Relaxed structures from a DFT study of these cases:
- a Ga vacancy with added 2 H near the interface of amorphous SiO2 on amorphous InGaZnO4 (model 2)
- a Ga vacancy near the interface of amorphous SiO2 on amorphous InGaZnO4 (model 2)

They can include metastable forms and reference structures, such as a clean host or a free molecule. Learned potentials proposed many of the starting structures, and made any amorphous part.

A periodic cell (Ga19H2In20O150Si35Zn20, charge +3), relaxed in r2SCAN:
246
Lattice="11 0 0 0 11 0 0 0 26.7144" pbc="T T T"
In 8.368 5.912 0.034
In 10.952 9.147 0.021
O 3.451 9.208 0.016
Zn 9.024 1.289 0.224
O 6.988 1.585 0.226
Zn 10.772 3.644 0.514
O 7.209 4.083 0.557
O 6.619 6.999 0.683
Zn 5.846 0.243 0.852
O 6.749 9.569 0.881
O 9.704 10.675 1.018
Zn 2.672 7.685 1.144
Ga 2.513 10.604 1.074
O 9.703 7.959 1.271
O 4.209 0.143 1.747
Zn 2.433 2.583 1.68
O 3.922 6.356 1.651
O 9.636 2.561 1.836
O 1.467 9.235 1.811
O 1.119 4.153 1.895
O 9.084 5.469 2.034
O 1.607 0.926 2.184
In 8.442 9.362 2.241
Zn 10.708 6.718 2.284
Zn 10.559 0.784 2.454
In 7.903 3.549 2.534
In 5.702 6.735 2.551
O 3.508 3.363 3.033
O 1.45 6.893 3.001
In 2.816 5.302 3.086
O 7.434 7.753 3.42
Ga 4.573 10.353 3.399
O 6.669 2.142 3.454
In 0.048 3.603 3.555
O 6.784 5.16 3.626
Ga 1.665 8.672 3.624
O 8.933 10.896 3.616
O 3.579 8.827 3.701
Ga 8.497 6.126 3.761
O 6.362 10.295 3.775
Zn 4.85 2.45 4.003
Zn 1.897 0.883 4.259
O 0.143 1.728 4.328
O 9.214 4.181 4.295
O 4.456 6.273 4.378
O 10.028 6.926 4.382
O 3.85 0.69 4.471
Ga 7.372 0.761 4.47
O 0.922 10.068 4.647
O 1.543 4.632 5.014
Zn 6.917 8.772 5.077
Zn 10.112 0.156 5.188
Ga 5.781 5.186 5.299
Ga 3.77 7.736 5.408
O 1.854 7.865 5.539
O 4.639 3.673 5.662
O 8.63 1.379 5.802
In 0.366 6.355 5.859
Ga 2.781 3.615 6.042
O 5.072 9.015 5.98
O 6.735 6.715 6.101
O 6.158 0.996 6.23
In 9.145 3.323 6.204
O 8.257 9.584 6.246
O 2.338 1.825 6.331
In 4.314 0.046 6.438
O 7.158 4.187 6.422
Ga 1.091 9.512 6.492
O 9.654 5.343 6.932
O 0.003 0.016 6.978
O 4.101 6.655 6.98
Zn 6.102 2.75 7.195
Zn 7.816 0.304 7.321
Ga 7.843 5.802 7.284
O 2.704 9.923 7.277
Zn 5.678 7.744 7.443
Ga 0.852 1.553 7.456
O 10.702 2.994 7.636
O 10.888 8.406 7.573
Ga 9.046 8.8 7.684
O 2.781 4.022 7.857
O 1.299 6.21 7.89
Ga 3.087 5.814 8.201
Zn 10.996 4.748 8.394
O 8.29 7.292 8.423
O 4.474 0.556 8.572
O 7.577 1.866 8.586
Zn 3.412 2.371 8.748
O 8.291 9.99 8.947
O 5.22 3.129 9.032
O 7.21 5.151 9.013
O 1.738 1.473 9.129
O 5.426 8.629 9.062
In 3.614 9.639 9.109
Ga 0.608 7.578 9.182
O 4.133 5.82 9.779
O 10.566 6.134 9.768
O 2.429 7.936 9.792
In 5.947 1.233 9.928
Ga 5.65 4.712 9.875
Ga 8.707 5.937 9.887
Ga 8.654 2.509 9.96
O 10.036 1.318 10.066
Zn 9.644 10.449 10.272
In 6.97 8.842 10.397
O 10.901 8.891 10.546
Ga 0.734 1.706 10.593
O 9.176 4.152 10.58
O 4.045 1.93 11.082
O 3.259 10.361 11.078
Ga 3.644 7.013 11.173
O 8.012 7.036 11.217
O 7.45 1.982 11.321
O 5.969 10.567 11.278
O 0.996 3.307 11.612
H 1.858 3.757 11.566
O 5.896 4.715 11.724
In 1.453 9.607 11.756
O 8.514 9.702 11.759
O 3.552 1.077 11.885
O 5.303 7.821 11.873
Zn 10.394 4.608 12.024
H 4.219 4.814 12.027
O 0.733 0.625 12.076
O 3.347 5.228 12.286
In 9.62 8.017 12.356
O 2.699 7.944 12.498
In 7.403 0.281 12.694
Zn 6.961 3.347 12.671
O 10.788 6.333 12.68
In 6.741 6.373 12.831
In 4.414 9.628 12.787
Zn 1.257 7.06 13.547
In 0.713 1.976 13.635
O 8.053 4.715 13.607
O 0.348 8.943 13.555
O 6.155 1.954 13.709
O 9.059 0.72 13.829
O 10.3 3.464 13.783
O 2.559 10.352 13.805
O 8.204 7.54 13.92
O 5.754 10.512 14.146
In 3.456 5.118 14.346
O 5.299 6.254 14.437
O 2.395 3.067 14.461
Si 1.258 9.865 14.593
Si 9.103 4.101 14.717
Si 5.675 0.979 14.9
O 0.282 0.152 14.982
Si 9.591 0.008 15.149
O 2.151 6.498 15.223
O 9.052 9.507 15.337
Si 8.206 8.134 15.433
O 4.195 1.348 15.463
O 8.233 3.036 15.554
O 4.06 8.206 15.707
Si 3.2 2.547 15.798
O 9.814 5.065 15.823
Si 5.364 7.243 15.764
O 6.626 8.215 15.816
O 1.529 8.986 15.911
O 4.061 3.975 16.114
O 6.674 1.04 16.177
Si 2.567 7.783 16.202
O 9.277 0.817 16.492
Si 8.028 1.828 16.606
O 8.858 7.277 16.611
O 2.196 2.196 16.965
O 5.237 6.193 16.989
Si 9.391 5.87 17.187
Si 4.769 4.725 17.464
O 2.583 7.473 17.751
O 5.979 3.817 17.933
O 8.25 5.055 17.984
O 8.056 2.385 18.11
O 10.571 6.201 18.231
O 0.402 0.824 18.264
Si 1.668 1.83 18.46
Si 7.463 3.796 18.619
O 3.643 4.808 18.582
O 1.22 3.201 19.174
O 2.843 1.069 19.285
Si 2.58 7.91 19.324
O 9.805 9.759 19.294
Si 10.725 0.087 19.549
O 3.045 9.434 19.529
Si 10.849 6.577 19.802
O 1.105 7.589 19.863
Si 3.785 5.367 20.124
O 3.611 6.962 20.1
O 7.44 3.838 20.217
Si 2.585 10.797 20.287
O 9.822 1.162 20.366
O 9.661 7.431 20.507
O 0.993 10.693 20.494
Si 1.205 3.946 20.62
O 5.265 5.135 20.634
O 0.135 5.168 20.564
Si 9.252 8.996 20.661
O 2.657 4.589 20.955
O 7.661 9.063 20.998
Si 6.493 4.441 21.396
O 3.283 0.037 21.709
O 0.945 2.798 21.723
Si 9.334 0.618 21.82
O 7.715 0.567 21.9
O 9.819 10.017 21.851
O 7.263 5.547 22.248
O 5.557 9.95 22.223
Si 7.152 10.053 22.208
O 5.87 3.247 22.281
Si 4.335 10.752 22.899
O 9.983 1.552 22.963
Si 0.415 2.293 23.156
O 9.568 5.058 23.351
O 8.783 7.474 23.359
O 4.922 1.118 23.536
Si 8.211 5.952 23.494
Si 5.312 2.672 23.663
O 7.734 9.775 23.705
O 1.346 1.271 24.026
O 3.679 9.894 24.103
O 3.945 3.417 24.19
O 0.447 3.558 24.151
O 0.905 6.088 24.246
Si 10.741 4.971 24.431
Si 8.802 8.744 24.363
O 6.457 2.922 24.796
O 3.203 7.382 24.802
O 10.222 9.297 24.827
O 7.507 5.703 24.898
Si 3.922 8.773 25.241
Si 2.012 6.439 25.372
O 5.527 8.537 25.386
Si 1.16 1.349 25.641
Si 3.434 3.595 25.707
O 8.102 8.24 25.776
O 2.689 5.012 25.905
O 10.194 5.001 25.986
O 10.748 1.949 26.167
O 2.366 2.408 26.25
O 1.431 10.895 26.288
Si 6.343 3.027 26.405
Si 6.661 8.353 26.498
O 1.263 7.231 26.579
O 4.724 3.27 26.695

A periodic cell (Ga19H2In20O150Si35Zn20, charge +1), relaxed in r2SCAN:
246
Lattice="11 0 0 0 11 0 0 0 26.7144" pbc="T T T"
O 3.443 9.218 0.029
In 8.338 5.927 0.069
In 10.943 9.152 0.069
O 6.962 1.571 0.21
Zn 9.003 1.276 0.252
O 7.193 4.071 0.539
Zn 10.718 3.634 0.556
O 6.57 7.01 0.684
Zn 5.834 0.262 0.926
O 6.739 9.587 0.883
O 9.689 10.665 1.046
Ga 2.492 10.622 1.098
Zn 2.648 7.689 1.169
O 9.662 7.948 1.273
O 3.883 6.341 1.641
Zn 2.411 2.584 1.709
O 4.177 0.159 1.766
O 9.563 2.539 1.815
O 1.434 9.245 1.798
O 1.069 4.131 1.926
O 9.028 5.458 2.035
O 1.578 0.936 2.2
Zn 10.653 6.7 2.301
In 8.409 9.353 2.268
Zn 10.512 0.788 2.496
In 7.845 3.525 2.542
In 5.645 6.733 2.559
O 3.58 3.411 2.924
O 1.418 6.895 2.958
In 2.785 5.299 3.111
O 7.377 7.744 3.412
Ga 4.518 10.357 3.427
O 6.604 2.127 3.464
In 0.036 3.606 3.618
O 6.722 5.144 3.618
Ga 1.636 8.668 3.617
O 8.863 10.899 3.622
O 3.547 8.815 3.658
Ga 8.422 6.103 3.762
O 6.311 10.294 3.756
Zn 4.776 2.463 4.047
Zn 1.834 0.898 4.31
O 0.047 1.7 4.31
O 9.157 4.158 4.267
O 9.965 6.924 4.32
O 4.408 6.28 4.37
O 3.795 0.696 4.483
Ga 7.292 0.753 4.516
O 0.863 10.067 4.605
O 1.518 4.633 4.99
Zn 6.837 8.766 5.068
Zn 10.013 0.106 5.212
Ga 5.708 5.171 5.316
Ga 3.721 7.727 5.429
O 1.814 7.865 5.479
O 4.539 3.694 5.668
O 8.562 1.344 5.846
In 0.276 6.364 5.806
O 5.019 9.014 5.965
O 6.697 6.681 6.074
O 6.109 0.999 6.217
In 9.062 3.297 6.184
Ga 2.72 3.705 6.194
O 8.186 9.588 6.203
O 2.248 1.899 6.255
O 7.074 4.145 6.396
Ga 1.038 9.489 6.449
In 4.258 0.083 6.472
O 9.578 5.294 6.854
O 10.955 10.98 6.947
O 4.056 6.62 6.971
Zn 6.047 2.727 7.242
O 2.647 9.933 7.204
Ga 7.801 5.759 7.275
Zn 7.733 0.282 7.397
Ga 0.813 1.524 7.391
Zn 5.651 7.702 7.423
O 10.78 8.349 7.421
O 10.633 2.93 7.562
Ga 8.943 8.75 7.631
O 1.186 6.114 7.668
O 2.716 4.116 8.003
Zn 0.023 4.644 8.297
Ga 2.986 6.034 8.33
O 8.24 7.241 8.388
O 4.411 0.553 8.556
O 7.451 1.797 8.702
O 8.228 9.922 8.916
O 1.658 1.446 9.044
Zn 3.31 2.458 8.988
O 5.182 3.167 8.986
O 7.261 5.044 8.985
Ga 0.517 7.489 9.003
O 5.437 8.629 9.009
In 3.579 9.541 9.033
O 2.362 7.726 9.303
O 10.579 6.007 9.651
O 4.21 5.823 9.82
Ga 5.692 4.687 9.906
Ga 8.754 5.79 9.873
O 9.908 1.186 10.049
In 5.743 1.309 10.013
Ga 8.556 2.415 10.057
Zn 9.621 10.294 10.21
In 6.907 8.708 10.44
O 10.889 8.763 10.419
Ga 0.631 1.54 10.503
O 9.19 4.03 10.604
O 3.164 10.249 10.892
O 3.984 2.388 11.074
H 1.806 3.622 11.184
O 8.209 6.95 11.182
O 5.923 10.594 11.279
O 0.973 3.194 11.425
Ga 3.975 6.824 11.391
O 7.366 1.933 11.49
In 1.506 9.379 11.61
O 6.142 4.678 11.697
O 8.511 9.556 11.726
H 3.759 4.333 11.814
O 5.6 7.598 11.812
O 0.725 0.473 11.97
Zn 10.395 4.445 12.085
O 2.642 7.695 12.247
O 3.423 5.096 12.331
In 9.781 7.892 12.317
O 3.448 1.838 12.351
In 7.507 0.13 12.639
O 10.905 6.181 12.65
In 4.183 10.857 12.577
Zn 7.014 3.328 12.802
In 6.974 6.277 12.803
In 1.3 1.922 13.354
Zn 1.519 6.644 13.446
O 0.431 8.912 13.39
O 8.383 4.552 13.587
O 10.634 3.28 13.798
O 2.491 10.589 13.834
O 5.758 0.368 13.913
O 8.396 7.409 13.909
O 8.918 0.669 13.961
O 5.648 3.032 14.224
In 4.086 4.678 14.243
O 5.572 6.168 14.452
Si 1.236 9.819 14.503
O 2.482 3.139 14.593
Si 9.459 3.971 14.703
O 0.248 0.023 15.024
Si 5.593 1.583 15
O 2.517 6.307 15.083
Si 9.604 10.93 15.193
O 9.182 9.382 15.315
Si 8.333 8.031 15.401
O 8.607 2.978 15.637
O 4.146 1.433 15.738
Si 5.498 7.214 15.722
O 4.212 8.18 15.664
O 6.755 8.209 15.742
O 1.639 8.8 15.683
O 10.075 5.02 15.815
Si 3.131 2.648 15.992
Si 2.717 7.64 16.026
O 6.68 1.377 16.163
O 4.041 4.009 16.33
O 9.186 0.609 16.595
O 8.917 7.16 16.605
Si 8.149 1.833 16.656
O 5.355 6.218 17.009
O 2.039 2.32 17.067
Si 9.534 5.783 17.153
Si 4.836 4.792 17.553
O 2.647 7.449 17.628
O 6.047 3.873 18.015
O 8.401 4.967 17.962
O 8.12 2.362 18.179
O 0.316 0.94 18.344
O 10.649 6.17 18.253
Si 1.588 1.929 18.557
Si 7.541 3.793 18.646
O 3.724 4.881 18.689
Si 2.603 7.952 19.171
O 2.776 1.142 19.34
O 1.202 3.306 19.29
O 9.738 9.832 19.329
O 3.025 9.5 19.371
Si 10.681 0.136 19.593
Si 10.896 6.64 19.792
O 1.129 7.675 19.753
O 3.606 7.074 20.078
O 7.469 3.901 20.247
Si 3.818 5.487 20.195
Si 2.556 10.791 20.239
O 9.821 1.207 20.458
O 9.702 7.489 20.503
O 0.968 10.667 20.478
Si 1.239 4.06 20.721
O 0.19 5.296 20.663
O 5.296 5.29 20.735
Si 9.251 9.032 20.692
O 2.699 4.697 21.042
O 7.664 9.071 21.049
Si 6.513 4.502 21.416
O 3.267 10.951 21.669
O 0.955 2.898 21.809
Si 9.331 0.641 21.896
O 9.818 10.041 21.898
O 7.711 0.579 21.968
O 5.859 3.301 22.275
O 7.311 5.577 22.278
O 5.558 9.947 22.256
Si 7.15 10.059 22.255
Si 4.309 10.75 22.882
O 9.982 1.589 23.026
Si 0.416 2.335 23.214
O 9.585 5.049 23.396
O 8.826 7.479 23.402
O 4.869 1.154 23.454
Si 8.242 5.962 23.532
Si 5.286 2.696 23.639
O 7.731 9.77 23.745
O 1.349 1.288 24.046
O 3.667 9.926 24.116
O 3.924 3.435 24.186
O 0.458 3.572 24.24
O 0.905 6.103 24.259
Si 8.806 8.749 24.406
Si 10.748 4.988 24.489
O 6.435 2.902 24.776
O 3.2 7.407 24.795
O 7.511 5.71 24.919
O 10.214 9.323 24.871
Si 3.912 8.798 25.255
Si 2.017 6.462 25.38
O 5.518 8.564 25.383
Si 1.153 1.361 25.665
Si 3.421 3.607 25.711
O 8.083 8.237 25.797
O 2.694 5.034 25.903
O 10.192 5.032 26.033
O 10.732 1.942 26.184
O 2.352 2.429 26.257
O 1.434 10.906 26.296
Si 6.329 3.015 26.39
Si 6.638 8.369 26.511
O 1.259 7.253 26.573
O 4.717 3.271 26.674

A periodic cell (Ga19H2In20O150Si35Zn20, charge +1), relaxed in r2SCAN:
246
Lattice="11 0 0 0 11 0 0 0 26.7144" pbc="T T T"
In 10.967 9.043 0.012
In 8.405 5.832 0.087
O 3.472 9.082 0.06
Zn 9.027 1.189 0.247
O 6.994 1.5 0.201
Zn 10.731 3.547 0.587
O 7.218 4.008 0.606
O 6.662 6.927 0.714
Zn 5.869 0.188 0.905
O 6.76 9.496 0.901
O 9.735 10.559 0.998
Ga 2.532 10.513 1.066
Zn 2.655 7.56 1.157
O 9.709 7.814 1.247
Zn 2.38 2.537 1.69
O 3.94 6.253 1.658
O 4.224 0.037 1.767
O 9.574 2.441 1.83
O 1.446 9.157 1.772
O 1.05 4.065 1.982
O 9.087 5.35 2.097
O 1.639 0.841 2.153
In 8.471 9.239 2.238
Zn 10.687 6.601 2.348
Zn 10.587 0.716 2.43
In 7.892 3.454 2.608
In 5.718 6.645 2.566
O 1.475 6.831 2.926
O 3.51 3.307 2.995
In 2.815 5.235 3.125
O 6.608 2.024 3.424
O 7.459 7.663 3.439
Ga 4.564 10.287 3.441
O 8.916 10.822 3.545
Ga 1.642 8.585 3.586
In 0.025 3.583 3.717
O 6.758 5.089 3.672
O 3.54 8.777 3.723
Ga 8.489 6.007 3.836
O 6.341 10.197 3.847
Zn 4.816 2.412 4.043
Zn 1.942 0.83 4.242
O 0.183 1.632 4.261
Ga 7.38 0.671 4.439
O 9.15 4.073 4.408
O 4.444 6.256 4.369
O 10.053 6.793 4.408
O 3.875 0.63 4.515
O 0.879 9.994 4.545
Zn 10.078 0.123 5.123
O 1.507 4.643 5.051
Zn 6.905 8.668 5.131
Ga 5.716 5.19 5.365
Ga 3.72 7.686 5.419
O 1.806 7.767 5.545
O 4.572 3.657 5.636
O 8.627 1.371 5.682
O 5.009 8.967 6.037
Ga 2.747 3.655 6.092
In 0.234 6.293 6.075
O 6.683 6.776 6.146
O 8.275 9.59 6.168
O 6.19 0.964 6.348
O 2.349 1.848 6.28
In 9.038 3.279 6.441
Ga 1.052 9.453 6.356
In 4.374 0 6.516
O 7.031 4.269 6.452
O 4.046 6.506 6.929
O 10.957 10.96 6.907
O 9.555 5.305 7.02
O 2.606 10.05 7.121
Zn 6.142 2.73 7.216
Zn 7.931 0.401 7.337
Ga 0.867 1.48 7.33
Ga 7.798 5.846 7.324
O 10.901 8.337 7.435
Zn 5.511 7.719 7.509
O 10.838 2.957 7.551
Ga 9.092 8.852 7.603
O 2.696 4.095 7.894
O 1.044 6.074 8.14
O 8.036 2.274 8.225
Ga 2.946 5.998 8.285
O 8.342 7.373 8.398
O 4.331 0.66 8.635
Zn 3.377 2.49 8.724
Zn 0.342 4.368 8.792
O 8.479 10.12 8.851
O 5.324 3.148 8.985
O 1.716 1.316 9.068
O 7.314 5.235 9.098
O 2.629 7.865 9.127
In 2.7 10.307 9.144
Ga 0.726 7.78 9.154
O 5.482 8.337 9.249
Ga 8.761 2.783 9.834
Ga 5.747 4.759 9.826
O 4.089 5.637 9.774
Ga 8.885 6.195 9.853
O 0.708 9.663 10.02
O 9.654 4.441 10.147
Zn 9.925 10.564 10.095
In 5.618 1.428 10.194
O 10.46 7.17 10.318
O 10.055 1.526 10.352
In 7.131 8.937 10.399
Ga 4.117 7.967 10.498
Ga 0.826 1.988 10.558
O 1.232 3.809 10.627
O 3.462 9.751 11.002
O 7.46 2.352 11.119
O 3.866 2.474 11.121
O 6.37 10.787 11.056
O 7.994 7.057 11.247
In 3.342 4.641 11.531
O 8.867 9.728 11.614
H 3.353 1.922 11.736
O 5.648 4.763 11.731
O 3.034 6.875 11.667
Zn 10.905 4.72 11.871
O 5.525 8.113 11.868
In 1.624 9.818 11.964
O 1.257 1.009 12.07
In 7.778 0.457 12.412
In 9.713 7.893 12.411
Zn 6.799 3.428 12.684
In 6.677 6.49 12.796
O 2.626 7.725 12.791
O 10.79 6.244 12.974
O 2.151 4.655 13.15
O 6.368 1.733 13.48
O 10.204 3.523 13.531
O 7.906 4.809 13.541
In 4.402 8.93 13.505
O 0.25 9.113 13.459
O 9.357 0.731 13.777
In 0.379 1.83 13.776
H 2.208 3.906 13.814
O 8.162 7.643 13.941
O 2.553 10.125 13.928
Zn 1.404 6.312 13.969
O 5.748 10.364 14.146
O 5.243 6.884 14.229
Si 9.066 4.189 14.533
Si 5.714 0.871 14.724
O 2.006 2.672 14.675
Si 1.179 9.716 14.684
O 4.243 1.392 15.119
O 0.301 0.041 15.164
Si 9.624 -0.001 15.211
O 8.233 3.059 15.352
O 8.897 9.61 15.396
Si 8.143 8.175 15.47
O 9.771 5.071 15.718
O 2.133 6.378 15.672
Si 3.17 2.419 15.762
Si 5.299 7.316 15.781
O 3.986 8.319 15.829
O 6.683 1.075 16.028
O 6.625 8.202 16.046
O 1.393 8.87 16.012
O 3.952 3.797 16.13
O 9.287 0.95 16.443
Si 2.51 7.732 16.382
Si 7.992 1.921 16.47
O 8.974 7.337 16.554
O 5.152 6.088 16.788
O 2.485 1.808 17.077
Si 9.389 5.881 17.098
Si 4.612 4.66 17.326
O 5.879 3.882 17.937
O 8.176 5.135 17.869
O 7.993 2.495 17.965
O 2.716 7.696 17.955
O 10.552 6.126 18.197
O 0.498 0.618 18.317
Si 1.774 1.635 18.494
Si 7.381 3.883 18.522
O 3.586 4.88 18.544
O 1.238 3.031 19.118
O 9.854 9.623 19.335
O 2.868 0.961 19.491
Si 2.585 7.873 19.54
Si 10.758 10.962 19.6
Si 10.832 6.467 19.773
O 1.067 7.496 19.923
O 3.067 9.342 19.966
O 7.452 3.881 20.136
Si 3.758 5.269 20.116
O 9.787 1.034 20.344
O 3.551 6.848 20.301
O 0.136 5.033 20.488
O 9.624 7.294 20.504
Si 2.562 10.759 20.537
Si 1.2 3.801 20.55
O 5.224 5.009 20.663
Si 9.236 8.865 20.675
O 0.959 10.65 20.663
O 2.654 4.41 20.912
O 7.636 8.958 20.996
Si 6.505 4.37 21.367
O 0.898 2.687 21.688
Si 9.309 0.508 21.807
O 3.239 0.11 21.947
O 7.69 0.469 21.884
O 9.772 9.899 21.874
O 5.526 9.892 22.232
Si 7.128 9.959 22.201
O 5.964 3.131 22.267
O 7.241 5.464 22.279
O 9.96 1.443 22.949
Si 4.379 10.722 23.01
Si 0.392 2.193 23.131
O 9.553 4.983 23.374
O 8.768 7.4 23.36
Si 8.199 5.878 23.517
O 5.067 1.04 23.648
Si 5.406 2.616 23.674
O 7.708 9.688 23.702
O 1.323 1.185 24.017
O 0.418 3.457 24.127
O 4.009 3.337 24.171
O 0.908 5.978 24.241
O 3.738 9.855 24.209
Si 10.734 4.87 24.443
Si 8.798 8.675 24.36
O 6.532 2.929 24.809
O 3.202 7.314 24.777
O 10.229 9.214 24.812
O 7.529 5.659 24.944
Si 2.026 6.349 25.349
Si 3.944 8.672 25.284
O 5.541 8.404 25.414
Si 1.175 1.273 25.636
Si 3.469 3.509 25.684
O 8.116 8.199 25.787
O 2.729 4.933 25.871
O 10.206 4.894 26.005
O 10.773 1.863 26.199
O 2.384 2.342 26.219
O 1.476 10.814 26.261
Si 6.375 2.965 26.42
Si 6.684 8.276 26.523
O 1.275 7.137 26.551
O 4.75 3.185 26.679

A periodic cell (Ga19H2In20O150Si35Zn20, charge +1), relaxed in r2SCAN:
246
Lattice="11 0 0 0 11 0 0 0 26.7144" pbc="T T T"
In 10.992 9.034 0.025
In 8.424 5.798 0.094
O 3.526 9.06 0.121
Zn 9.034 1.167 0.227
O 6.995 1.478 0.178
Zn 10.745 3.519 0.591
O 7.236 3.982 0.581
O 6.727 6.92 0.743
Zn 5.879 0.174 0.919
O 6.776 9.486 0.911
O 9.752 10.546 0.988
Ga 2.547 10.519 1.07
Zn 2.67 7.558 1.188
O 9.733 7.801 1.265
Zn 2.385 2.541 1.698
O 3.954 6.24 1.67
O 4.23 0.057 1.777
O 9.563 2.424 1.804
O 1.458 9.164 1.778
O 1.044 4.07 2.001
O 9.094 5.331 2.107
O 1.641 0.845 2.152
In 8.49 9.218 2.236
Zn 10.705 6.567 2.342
Zn 10.588 0.719 2.414
In 7.894 3.435 2.595
In 5.724 6.649 2.569
O 1.481 6.828 2.942
O 3.507 3.307 3.012
In 2.825 5.234 3.148
O 6.591 2.015 3.399
Ga 4.546 10.286 3.444
O 7.46 7.649 3.452
O 8.903 10.815 3.516
Ga 1.639 8.59 3.591
In 0.042 3.59 3.748
O 6.752 5.074 3.658
O 3.535 8.771 3.736
Ga 8.485 5.995 3.829
O 6.321 10.178 3.843
Zn 4.805 2.395 4.059
Zn 1.926 0.843 4.248
O 0.154 1.627 4.243
Ga 7.362 0.652 4.402
O 9.151 4.065 4.413
O 4.431 6.254 4.385
O 10.044 6.77 4.427
O 3.856 0.624 4.519
O 0.864 9.998 4.541
Zn 10.06 0.105 5.102
O 1.508 4.645 5.099
Zn 6.864 8.65 5.134
Ga 5.711 5.174 5.34
Ga 3.706 7.684 5.445
O 1.789 7.779 5.543
O 8.6 1.337 5.648
O 4.567 3.654 5.659
In 0.247 6.306 6.068
O 6.633 6.749 6.147
O 5.001 8.959 6.066
O 8.26 9.583 6.12
O 2.311 1.856 6.245
Ga 2.751 3.654 6.161
O 6.15 0.983 6.314
In 9.002 3.23 6.409
O 7.037 4.241 6.414
Ga 1.033 9.46 6.356
In 4.35 0.002 6.524
O 10.93 10.95 6.892
O 3.98 6.534 6.97
O 9.561 5.264 7.1
O 2.583 10.043 7.132
Zn 6.066 2.745 7.212
Zn 7.856 0.38 7.289
Ga 0.87 1.451 7.324
Ga 7.749 5.803 7.306
O 10.869 8.331 7.424
O 10.791 2.902 7.544
Zn 5.473 7.699 7.556
Ga 9.057 8.85 7.561
O 2.723 4.088 7.963
O 1.042 6.082 8.15
O 7.97 2.247 8.169
O 8.278 7.373 8.327
Ga 2.94 5.967 8.361
O 4.344 0.609 8.631
Zn 0.039 4.484 8.605
O 8.397 10.102 8.806
O 1.708 1.265 9.049
Zn 3.331 2.531 8.953
O 5.301 3.165 8.989
O 7.189 5.268 9.076
Ga 0.689 7.798 9.142
O 2.571 7.91 9.206
In 2.784 10.227 9.165
O 5.413 8.401 9.284
Ga 8.666 2.705 9.784
O 4.137 5.868 9.83
Ga 8.769 6.206 9.774
Ga 5.614 4.775 9.85
O 0.656 9.687 10.014
O 9.508 4.414 10.079
Zn 9.831 10.524 10.074
In 5.588 1.402 10.204
O 10.384 7.146 10.241
O 9.978 1.469 10.26
In 7.091 8.953 10.367
Ga 0.723 1.863 10.48
Ga 4.106 7.797 10.527
O 0.95 3.718 10.673
O 3.824 2.341 10.987
O 7.41 2.29 11.084
O 3.469 9.707 11.1
O 6.239 10.725 11.127
O 7.96 7.066 11.185
H 1.706 3.944 11.271
H 3.274 1.776 11.549
O 8.785 9.689 11.556
Zn 10.479 4.656 11.808
O 5.735 4.782 11.773
O 2.99 6.885 11.86
In 1.564 9.897 11.93
O 1.324 1.107 12.042
O 5.495 8.023 12.011
In 9.77 7.899 12.275
In 7.587 0.32 12.538
Zn 6.943 3.411 12.639
In 3.892 5.162 12.752
O 10.773 6.179 12.849
In 6.822 6.487 12.814
O 2.623 7.853 12.897
O 2.12 4.257 12.994
O 0.164 9.157 13.31
In 4.295 9.248 13.308
O 6.233 1.869 13.455
O 10.287 3.486 13.544
O 8.05 4.752 13.491
In 1.109 2.436 13.616
O 9.078 0.681 13.816
O 8.331 7.547 13.846
O 2.419 10.254 13.915
Zn 1.13 5.857 14.045
O 5.707 10.519 14.106
O 5.221 6.098 14.171
Si 9.149 4.127 14.554
Si 1.043 9.708 14.604
Si 5.612 1.036 14.707
O 4.09 1.482 15.032
O 0.151 10.907 15.207
Si 9.518 10.97 15.182
Si 8.106 8.104 15.348
O 8.293 3.082 15.436
O 3.937 8.072 15.404
O 8.777 9.55 15.388
O 1.736 2.66 15.45
O 2.168 6.12 15.532
Si 5.212 7.045 15.518
O 6.484 8.029 15.511
O 9.849 5.115 15.67
O 1.317 8.618 15.737
O 6.535 1.245 16.032
Si 3.212 2.449 16.009
O 4.074 3.827 16.144
Si 2.486 7.564 16.115
O 9.137 0.831 16.48
Si 7.948 1.905 16.5
O 8.718 7.242 16.55
O 5.148 6.136 16.82
Si 9.394 5.874 17.067
Si 4.676 4.684 17.371
O 3.019 1.81 17.466
O 2.782 7.684 17.68
O 8.333 5.018 17.916
O 7.953 2.422 18.02
O 5.953 3.958 17.992
O 10.588 6.258 18.085
O 0.696 0.728 18.357
Si 7.444 3.843 18.577
O 3.624 4.874 18.566
Si 1.972 1.723 18.676
O 1.372 3.146 19.16
Si 2.67 7.941 19.267
O 9.874 9.739 19.259
Si 10.849 0.025 19.554
O 3.097 9.45 19.627
Si 10.902 6.568 19.663
O 1.174 7.554 19.72
O 2.895 1.096 19.851
Si 3.814 5.393 20.098
O 3.671 6.992 20.087
O 7.48 3.882 20.187
O 9.913 1.114 20.329
O 0.168 5.141 20.405
O 9.73 7.405 20.432
Si 2.582 10.676 20.549
Si 1.263 3.946 20.569
Si 9.299 8.961 20.608
O 0.983 10.537 20.621
O 5.272 5.13 20.668
O 2.677 4.64 20.957
O 7.704 9.015 20.963
Si 6.519 4.429 21.38
O 0.955 2.846 21.721
Si 9.386 0.576 21.773
O 9.826 9.965 21.831
O 7.764 0.523 21.858
O 3.196 10.729 22.016
Si 7.221 10.005 22.189
O 5.925 3.21 22.264
O 7.282 5.503 22.288
O 5.623 9.895 22.265
O 10.028 1.507 22.923
Si 4.426 10.658 23.031
Si 0.451 2.263 23.135
O 9.585 4.993 23.396
O 8.809 7.418 23.37
O 4.997 1.086 23.52
Si 8.236 5.9 23.529
Si 5.37 2.642 23.647
O 7.805 9.737 23.691
O 1.376 1.23 24.005
O 3.991 3.365 24.181
O 0.459 3.484 24.182
O 0.923 6.01 24.262
O 3.88 9.894 24.336
Si 8.854 8.694 24.365
Si 10.762 4.893 24.472
O 6.508 2.899 24.788
O 3.211 7.342 24.795
O 10.293 9.212 24.816
O 7.555 5.674 24.95
Si 3.999 8.655 25.346
Si 2.044 6.37 25.37
O 5.58 8.317 25.445
Si 1.206 1.277 25.627
Si 3.474 3.528 25.701
O 8.162 8.23 25.792
O 2.744 4.956 25.896
O 10.236 4.904 26.034
O 10.792 1.842 26.192
O 2.39 2.362 26.238
O 1.528 10.818 26.244
Si 6.378 2.944 26.402
Si 6.736 8.26 26.538
O 1.292 7.146 26.578
O 4.761 3.19 26.682
